Relaxed crystal structures

SrRh4As2 (P42/mnm), relaxed in r2SCAN:
{"group": "P4_2/mnm", "cell": {"a": 7.83, "c": 3.824}, "sites": [["Sr", "2a", 0, 0, 0], ["Rh", "8i", 0.1615, 0.5767, 0], ["As", "4f", 0.2711, 0.2711, 0]]}

Rh10GeAs4 (R-3m), relaxed in r2SCAN:
{"group": "R-3m", "cell": {"a": 4.027, "c": 49.264}, "sites": [["Rh", "6c", 0, 0, 0.0506], ["Rh", "6c", 0, 0, 0.15], ["Rh", "6c", 0, 0, 0.2498], ["Rh", "6c", 0, 0, 0.3503], ["Rh", "6c", 0, 0, 0.45], ["Ge", "3a", 0, 0, 0], ["As", "6c", 0, 0, 0.2], ["As", "6c", 0, 0, 0.3998]]}

Rh2SnAs (Pmn21), relaxed in r2SCAN:
{"group": "Pmn2_1", "cell": {"a": 3.697, "b": 5.792, "c": 6.321}, "sites": [["Rh", "2a", 0, 0.7362, 0.203], ["Rh", "2a", 0, 0.2706, 0.3034], ["Sn", "2a", 0, 0.948, 0.5893], ["As", "2a", 0, 0.4403, 0.9224]]}
